Relaxed structures from a DFT study of the etch step (*Si)2SiF2 + HCl(g) → (*Si)SiClF2 + *SiH (HCl breaking the Si-Si back bond; once the site has reacted with 1 F2) on Si(100)-(2×1), with one F on each dimer atom

They can include metastable forms, forms that only their symmetry keeps from distorting, and reference structures, such as a clean host or a free molecule. Many lattices were held, and may come from another functional. Learned potentials proposed many of the starting structures, and made any amorphous part.

A slab (1 Cl, 10 F, 17 H and 56 Si atoms), relaxed in r2SCAN+rVV10 with the first 32 atoms held:
84
Lattice="10.8715 0 0 0 10.8715 0 0 0 25" pbc="T T F"
H 0.806 0.806 6.004
H 6.24 0.804 6
H 1.912 1.912 6.004
H 7.35 1.914 6
H 3.523 3.523 6.004
H 8.957 3.522 6
H 4.63 4.63 6.004
H 10.068 4.632 6
H 0.804 6.24 6
H 6.241 6.241 6.004
H 1.914 7.35 6
H 7.348 7.348 6.004
H 3.522 8.957 6
H 8.959 8.959 6.004
H 4.632 10.068 6
H 10.066 10.066 6.004
Si 0 0 6.927
Si 5.436 0 6.927
Si 2.718 2.718 6.927
Si 8.154 2.718 6.927
Si 0 5.436 6.927
Si 5.436 5.436 6.927
Si 2.718 8.154 6.927
Si 8.154 8.154 6.927
Si 4.077 1.359 8.286
Si 9.513 1.359 8.286
Si 1.359 4.077 8.286
Si 6.795 4.077 8.286
Si 4.077 6.795 8.286
Si 9.513 6.795 8.286
Si 1.359 9.513 8.286
Si 6.795 9.513 8.286
Si 2.73 0.001 9.64
Si 8.137 0.015 9.644
Si 5.455 2.695 9.642
Si 10.865 2.735 9.64
Si 8.165 5.422 9.639
Si 2.692 5.458 9.642
Si 0.018 8.131 9.645
Si 5.424 8.159 9.637
Si 4.067 4.072 10.923
Si 9.511 9.505 10.937
Si 1.376 1.386 10.963
Si 9.52 4.083 11.036
Si 6.788 6.782 10.953
Si 4.077 9.515 11.021
Si 6.798 1.359 11.064
Si 1.352 6.789 11.076
Si 0.006 0.004 12.25
Si 2.736 2.761 12.316
Si 5.414 5.401 12.267
Si 8.153 8.141 12.276
Si 8.181 2.731 12.425
Si 2.728 8.18 12.418
Si 5.429 10.846 12.422
Si 10.846 5.424 12.463
Si 9.565 1.301 13.709
Si 4.016 1.365 13.708
Si 6.777 4.14 13.702
Si 4.157 6.782 13.677
Si 6.853 9.471 13.725
Si 1.297 9.557 13.709
Si 1.373 4.026 13.778
Si 9.454 6.843 13.762
Si 2.212 0.469 14.928
Si 0.492 2.17 14.944
Si 7.629 5.947 14.948
Si 5.938 7.676 14.924
Si 10.36 8.674 14.923
Si 8.666 10.371 14.919
Si 5.547 2.602 14.974
Si 2.605 5.625 14.989
F 1.577 6.807 15.344
F 6.629 1.542 15.5
F 4.909 3.223 16.285
F 2.607 0.093 16.435
F 3.179 5.134 16.377
F 5.511 8.05 16.423
F 0.078 2.445 16.475
F 7.894 5.52 16.468
F 10.669 8.415 16.473
F 8.383 10.676 16.465
Cl 10.865 5.419 17.457
H 10.517 4.223 17.757

A slab (1 Cl, 10 F, 17 H and 56 Si atoms), relaxed in r2SCAN+rVV10 with the first 32 atoms held:
84
Lattice="10.8715 0 0 0 10.8715 0 0 0 25" pbc="T T F"
H 0.806 0.806 6.004
H 6.24 0.804 6
H 1.912 1.912 6.004
H 7.35 1.914 6
H 3.523 3.523 6.004
H 8.957 3.522 6
H 4.63 4.63 6.004
H 10.068 4.632 6
H 0.804 6.24 6
H 6.241 6.241 6.004
H 1.914 7.35 6
H 7.348 7.348 6.004
H 3.522 8.957 6
H 8.959 8.959 6.004
H 4.632 10.068 6
H 10.066 10.066 6.004
Si 0 0 6.927
Si 5.436 0 6.927
Si 2.718 2.718 6.927
Si 8.154 2.718 6.927
Si 0 5.436 6.927
Si 5.436 5.436 6.927
Si 2.718 8.154 6.927
Si 8.154 8.154 6.927
Si 4.077 1.359 8.286
Si 9.513 1.359 8.286
Si 1.359 4.077 8.286
Si 6.795 4.077 8.286
Si 4.077 6.795 8.286
Si 9.513 6.795 8.286
Si 1.359 9.513 8.286
Si 6.795 9.513 8.286
Si 8.137 0.019 9.641
Si 5.459 2.705 9.642
Si 10.856 2.738 9.634
Si 2.699 5.46 9.643
Si 0.027 8.133 9.644
Si 5.424 8.153 9.643
Si 2.737 10.85 9.621
Si 8.147 5.429 9.663
Si 1.349 1.333 10.907
Si 4.062 4.068 10.932
Si 9.506 9.499 10.925
Si 9.534 4.1 11.047
Si 6.734 6.764 11.004
Si 4.088 9.518 11.022
Si 6.807 1.375 11.061
Si 1.384 6.812 11.077
Si 2.721 2.674 12.216
Si 10.859 0.001 12.25
Si 8.154 8.138 12.259
Si 8.181 2.751 12.431
Si 5.338 5.39 12.372
Si 2.744 8.21 12.447
Si 5.444 10.855 12.411
Si 0.024 5.447 12.454
Si 9.584 1.341 13.713
Si 4.009 1.359 13.672
Si 1.413 3.958 13.652
Si 6.784 4.145 13.738
Si 9.49 6.865 13.728
Si 6.913 9.525 13.697
Si 1.303 9.594 13.722
Si 4.163 6.88 13.802
H 2.497 4.605 14.441
Si 2.214 0.511 14.941
Si 0.512 2.223 14.925
Si 7.693 5.968 14.936
Si 6.051 7.748 14.914
Si 10.365 8.696 14.919
Si 8.694 10.418 14.917
Si 5.468 2.649 14.964
F 1.315 6.409 15.481
F 6.47 1.616 15.664
Si 2.85 6.764 15.748
F 4.674 3.371 16.136
F 2.805 8.314 16.112
F 0.119 2.64 16.423
F 8.049 5.574 16.448
F 5.686 8.113 16.436
F 2.62 0.194 16.455
F 10.667 8.401 16.465
F 8.366 10.714 16.455
Cl 3.443 5.759 17.378

A slab (1 Cl, 10 F, 17 H and 56 Si atoms), relaxed in r2SCAN+rVV10 with the first 32 atoms held:
84
Lattice="10.8715 0 0 0 10.8715 0 0 0 25" pbc="T T F"
H 0.806 0.806 6.004
H 6.24 0.804 6
H 1.912 1.912 6.004
H 7.35 1.914 6
H 3.523 3.523 6.004
H 8.957 3.522 6
H 4.63 4.63 6.004
H 10.068 4.632 6
H 0.804 6.24 6
H 6.241 6.241 6.004
H 1.914 7.35 6
H 7.348 7.348 6.004
H 3.522 8.957 6
H 8.959 8.959 6.004
H 4.632 10.068 6
H 10.066 10.066 6.004
Si 0 0 6.927
Si 5.436 0 6.927
Si 2.718 2.718 6.927
Si 8.154 2.718 6.927
Si 0 5.436 6.927
Si 5.436 5.436 6.927
Si 2.718 8.154 6.927
Si 8.154 8.154 6.927
Si 4.077 1.359 8.286
Si 9.513 1.359 8.286
Si 1.359 4.077 8.286
Si 6.795 4.077 8.286
Si 4.077 6.795 8.286
Si 9.513 6.795 8.286
Si 1.359 9.513 8.286
Si 6.795 9.513 8.286
Si 2.73 0 9.64
Si 8.137 0.015 9.644
Si 5.455 2.695 9.642
Si 10.866 2.734 9.64
Si 8.165 5.421 9.639
Si 2.691 5.458 9.642
Si 0.018 8.131 9.645
Si 5.425 8.16 9.637
Si 4.067 4.073 10.923
Si 9.511 9.505 10.938
Si 1.375 1.384 10.963
Si 9.52 4.081 11.035
Si 6.788 6.781 10.952
Si 4.077 9.514 11.021
Si 6.799 1.359 11.065
Si 1.352 6.789 11.076
Si 0.006 0.004 12.252
Si 2.734 2.762 12.314
Si 5.414 5.403 12.267
Si 8.153 8.14 12.275
Si 8.183 2.728 12.428
Si 2.728 8.179 12.418
Si 5.429 10.846 12.423
Si 10.844 5.424 12.46
Si 9.566 1.299 13.715
Si 4.015 1.366 13.705
Si 6.777 4.141 13.699
Si 4.156 6.782 13.679
Si 6.853 9.469 13.724
Si 1.298 9.555 13.709
Si 1.369 4.027 13.775
Si 9.454 6.842 13.76
Si 2.216 0.466 14.927
Si 0.495 2.169 14.946
Si 7.628 5.947 14.949
Si 5.936 7.676 14.927
Si 10.361 8.67 14.923
Si 8.665 10.367 14.921
Si 5.555 2.596 14.969
Si 2.607 5.618 14.989
F 1.584 6.801 15.351
F 6.638 1.528 15.477
F 4.936 3.209 16.292
F 2.612 0.087 16.433
F 3.182 5.108 16.369
F 5.51 8.05 16.426
F 0.095 2.442 16.482
F 7.898 5.521 16.468
F 10.67 8.406 16.472
F 8.38 10.666 16.468
Cl 0.001 5.411 17.505
H 10.61 4.188 17.775

A slab (1 Cl, 10 F, 17 H and 56 Si atoms), relaxed in r2SCAN+rVV10 with the first 32 atoms held:
84
Lattice="10.8715 0 0 0 10.8715 0 0 0 25" pbc="T T F"
H 0.806 0.806 6.004
H 6.24 0.804 6
H 1.912 1.912 6.004
H 7.35 1.914 6
H 3.523 3.523 6.004
H 8.957 3.522 6
H 4.63 4.63 6.004
H 10.068 4.632 6
H 0.804 6.24 6
H 6.241 6.241 6.004
H 1.914 7.35 6
H 7.348 7.348 6.004
H 3.522 8.957 6
H 8.959 8.959 6.004
H 4.632 10.068 6
H 10.066 10.066 6.004
Si 0 0 6.927
Si 5.436 0 6.927
Si 2.718 2.718 6.927
Si 8.154 2.718 6.927
Si 0 5.436 6.927
Si 5.436 5.436 6.927
Si 2.718 8.154 6.927
Si 8.154 8.154 6.927
Si 4.077 1.359 8.286
Si 9.513 1.359 8.286
Si 1.359 4.077 8.286
Si 6.795 4.077 8.286
Si 4.077 6.795 8.286
Si 9.513 6.795 8.286
Si 1.359 9.513 8.286
Si 6.795 9.513 8.286
Si 8.139 0.017 9.644
Si 5.459 2.699 9.642
Si 10.866 2.729 9.637
Si 8.153 5.424 9.64
Si 2.695 5.463 9.642
Si 0.022 8.136 9.645
Si 5.42 8.16 9.641
Si 2.732 10.86 9.639
Si 4.081 4.087 10.922
Si 9.52 9.514 10.937
Si 1.374 1.366 10.952
Si 9.512 4.078 11.02
Si 6.77 6.779 10.963
Si 4.074 9.507 11.037
Si 6.796 1.357 11.065
Si 1.366 6.803 11.076
Si 0.014 0.001 12.275
Si 2.752 2.741 12.268
Si 5.392 5.42 12.314
Si 8.151 8.147 12.251
Si 8.182 2.726 12.422
Si 10.848 5.426 12.418
Si 5.427 10.845 12.428
Si 2.731 8.181 12.461
Si 9.556 1.3 13.723
Si 4.015 1.378 13.701
Si 1.373 3.997 13.679
Si 6.789 4.14 13.704
Si 9.47 6.854 13.71
Si 6.855 9.459 13.713
Si 4.128 6.784 13.776
Si 1.312 9.571 13.76
Si 2.207 0.525 14.947
Si 0.478 2.216 14.926
Si 7.686 5.939 14.928
Si 5.985 7.66 14.945
Si 10.354 8.663 14.922
Si 8.659 10.36 14.918
Si 5.561 2.6 14.97
Si 2.537 5.545 14.989
F 1.356 6.568 15.363
F 6.627 1.514 15.475
F 4.955 3.22 16.296
F 0.105 2.64 16.426
F 3.049 4.965 16.367
F 8.063 5.541 16.434
F 2.634 0.255 16.467
F 5.71 8.069 16.477
F 10.612 8.353 16.472
F 8.361 10.646 16.465
Cl 2.731 8.153 17.484
H 3.916 8.536 17.78

A slab (1 Cl, 10 F, 17 H and 56 Si atoms), relaxed in r2SCAN+rVV10 with the first 32 atoms held:
84
Lattice="10.8715 0 0 0 10.8715 0 0 0 25" pbc="T T F"
H 0.806 0.806 6.004
H 6.24 0.804 6
H 1.912 1.912 6.004
H 7.35 1.914 6
H 3.523 3.523 6.004
H 8.957 3.522 6
H 4.63 4.63 6.004
H 10.068 4.632 6
H 0.804 6.24 6
H 6.241 6.241 6.004
H 1.914 7.35 6
H 7.348 7.348 6.004
H 3.522 8.957 6
H 8.959 8.959 6.004
H 4.632 10.068 6
H 10.066 10.066 6.004
Si 0 0 6.927
Si 5.436 0 6.927
Si 2.718 2.718 6.927
Si 8.154 2.718 6.927
Si 0 5.436 6.927
Si 5.436 5.436 6.927
Si 2.718 8.154 6.927
Si 8.154 8.154 6.927
Si 4.077 1.359 8.286
Si 9.513 1.359 8.286
Si 1.359 4.077 8.286
Si 6.795 4.077 8.286
Si 4.077 6.795 8.286
Si 9.513 6.795 8.286
Si 1.359 9.513 8.286
Si 6.795 9.513 8.286
Si 8.135 0.016 9.641
Si 0 2.733 9.645
Si 5.446 2.696 9.642
Si 8.182 5.414 9.623
Si 2.691 5.454 9.643
Si 0.018 8.123 9.644
Si 5.421 8.167 9.632
Si 2.724 0.01 9.661
Si 4.076 4.088 10.933
Si 6.831 6.804 10.905
Si 9.522 9.513 10.926
Si 1.39 1.425 11.004
Si 9.513 4.069 11.035
Si 4.058 9.494 11.036
Si 6.784 1.352 11.058
Si 1.334 6.761 11.079
Si 0.012 0.003 12.246
Si 5.482 5.431 12.2
Si 8.158 8.159 12.265
Si 8.17 2.714 12.417
Si 2.751 2.823 12.386
Si 2.703 8.133 12.428
Si 5.41 10.846 12.419
Si 10.815 5.409 12.48
Si 4.197 6.752 13.616
Si 9.512 1.246 13.694
Si 4.015 1.366 13.724
Si 6.778 4.145 13.672
Si 6.815 9.45 13.711
Si 1.288 9.532 13.7
Si 9.428 6.847 13.762
Si 1.274 3.998 13.855
H 3.553 5.645 14.374
Si 2.207 0.434 14.914
Si 0.431 2.067 14.931
Si 7.599 5.948 14.943
Si 5.906 7.658 14.913
Si 10.339 8.679 14.918
Si 8.611 10.341 14.914
Si 5.508 2.666 14.969
F 1.8 6.9 15.424
F 6.566 1.664 15.631
Si 1.611 5.348 15.758
F 4.791 3.415 16.169
F 2.597 0.062 16.423
F 5.472 8.044 16.407
F 0.081 2.282 16.482
F 7.838 5.542 16.475
F 10.665 8.432 16.467
F 8.32 10.661 16.454
F 2.772 4.966 16.748
Cl 10.734 5.266 16.774

A slab (1 Cl, 10 F, 17 H and 56 Si atoms), relaxed in r2SCAN+rVV10 with the first 32 atoms held:
84
Lattice="10.8715 0 0 0 10.8715 0 0 0 25" pbc="T T F"
H 0.806 0.806 6.004
H 6.24 0.804 6
H 1.912 1.912 6.004
H 7.35 1.914 6
H 3.523 3.523 6.004
H 8.957 3.522 6
H 4.63 4.63 6.004
H 10.068 4.632 6
H 0.804 6.24 6
H 6.241 6.241 6.004
H 1.914 7.35 6
H 7.348 7.348 6.004
H 3.522 8.957 6
H 8.959 8.959 6.004
H 4.632 10.068 6
H 10.066 10.066 6.004
Si 0 0 6.927
Si 5.436 0 6.927
Si 2.718 2.718 6.927
Si 8.154 2.718 6.927
Si 0 5.436 6.927
Si 5.436 5.436 6.927
Si 2.718 8.154 6.927
Si 8.154 8.154 6.927
Si 4.077 1.359 8.286
Si 9.513 1.359 8.286
Si 1.359 4.077 8.286
Si 6.795 4.077 8.286
Si 4.077 6.795 8.286
Si 9.513 6.795 8.286
Si 1.359 9.513 8.286
Si 6.795 9.513 8.286
Si 8.133 0.017 9.641
Si 0.001 2.73 9.648
Si 5.442 2.695 9.643
Si 8.187 5.412 9.621
Si 2.694 5.453 9.646
Si 0.02 8.122 9.64
Si 5.417 8.172 9.634
Si 2.723 0.013 9.66
Si 4.077 4.085 10.941
Si 6.833 6.806 10.893
Si 9.522 9.51 10.919
Si 1.389 1.42 11.011
Si 9.521 4.071 11.038
Si 4.057 9.507 11.041
Si 6.775 1.348 11.058
Si 1.342 6.772 11.077
Si 5.493 5.436 12.192
Si 0.015 10.854 12.248
Si 8.156 8.159 12.253
Si 8.163 2.71 12.404
Si 2.752 2.814 12.397
Si 2.708 8.147 12.433
Si 5.403 10.849 12.441
Si 10.835 5.418 12.477
Si 4.18 6.733 13.605
Si 9.49 1.227 13.664
Si 6.787 4.141 13.667
Si 9.431 6.846 13.737
Si 6.796 9.418 13.712
Si 1.287 9.53 13.734
Si 4.006 1.368 13.759
Si 1.287 4.01 13.855
H 3.438 5.619 14.241
Si 2.169 0.463 14.946
Si 0.373 2.09 14.908
Si 7.635 5.928 14.941
Si 5.902 7.611 14.924
Si 10.316 8.664 14.925
Si 8.587 10.335 14.905
Si 5.412 2.783 14.986
F 6.366 1.885 15.896
F 4.557 3.716 15.96
Si 1.493 5.038 15.981
F 10.82 5.279 16.277
F 10.782 2.388 16.416
Cl 2.386 6.814 16.42
F 5.493 8.023 16.418
F 8.268 10.706 16.428
F 2.542 0.092 16.46
F 7.963 5.517 16.452
F 10.606 8.361 16.472
F 2.045 3.997 17.029

A slab (1 Cl, 10 F, 17 H and 56 Si atoms), relaxed in r2SCAN+rVV10 with the first 32 atoms held:
84
Lattice="10.8715 0 0 0 10.8715 0 0 0 25" pbc="T T F"
H 0.806 0.806 6.004
H 6.24 0.804 6
H 1.912 1.912 6.004
H 7.35 1.914 6
H 3.523 3.523 6.004
H 8.958 3.522 6
H 4.63 4.63 6.004
H 10.068 4.632 6
H 0.804 6.24 6
H 6.241 6.241 6.004
H 7.348 7.348 6.004
H 1.914 7.35 6
H 3.522 8.958 6
H 8.959 8.959 6.004
H 4.632 10.068 6
H 10.066 10.066 6.004
Si 0 0 6.927
Si 5.436 0 6.927
Si 2.718 2.718 6.927
Si 8.154 2.718 6.927
Si 0 5.436 6.927
Si 5.436 5.436 6.927
Si 2.718 8.154 6.927
Si 8.154 8.154 6.927
Si 4.077 1.359 8.286
Si 9.513 1.359 8.286
Si 1.359 4.077 8.286
Si 6.795 4.077 8.286
Si 4.077 6.795 8.286
Si 9.513 6.795 8.286
Si 1.359 9.513 8.286
Si 6.795 9.513 8.286
Si 8.133 0.017 9.641
Si 0.001 2.731 9.649
Si 5.442 2.696 9.643
Si 8.188 5.412 9.621
Si 2.694 5.453 9.646
Si 0.02 8.122 9.64
Si 5.417 8.172 9.634
Si 2.724 0.013 9.66
Si 4.078 4.085 10.942
Si 6.833 6.805 10.894
Si 9.523 9.51 10.918
Si 1.39 1.421 11.011
Si 9.521 4.071 11.04
Si 4.057 9.508 11.042
Si 6.775 1.349 11.058
Si 1.342 6.772 11.077
Si 5.494 5.434 12.195
Si 0.016 10.854 12.246
Si 8.156 8.159 12.253
Si 8.163 2.71 12.406
Si 2.753 2.814 12.398
Si 2.708 8.146 12.433
Si 5.404 10.851 12.442
Si 10.836 5.417 12.478
Si 4.18 6.733 13.605
Si 9.492 1.226 13.663
Si 6.787 4.139 13.671
Si 9.431 6.845 13.738
Si 6.796 9.418 13.711
Si 1.287 9.53 13.733
Si 4.007 1.369 13.761
Si 1.287 4.009 13.858
H 3.438 5.623 14.249
Si 2.171 0.461 14.945
Si 0.373 2.088 14.909
Si 7.634 5.93 14.943
Si 5.899 7.613 14.924
Si 10.318 8.664 14.925
Si 8.588 10.335 14.904
Si 5.404 2.791 14.992
F 6.339 1.91 15.936
F 4.535 3.741 15.936
Si 1.493 5.034 15.986
F 10.819 5.276 16.279
F 10.782 2.383 16.418
Cl 2.388 6.807 16.434
F 5.489 8.029 16.416
F 8.267 10.71 16.425
F 2.547 0.086 16.457
F 7.964 5.523 16.455
F 10.61 8.36 16.471
F 2.04 3.987 17.031
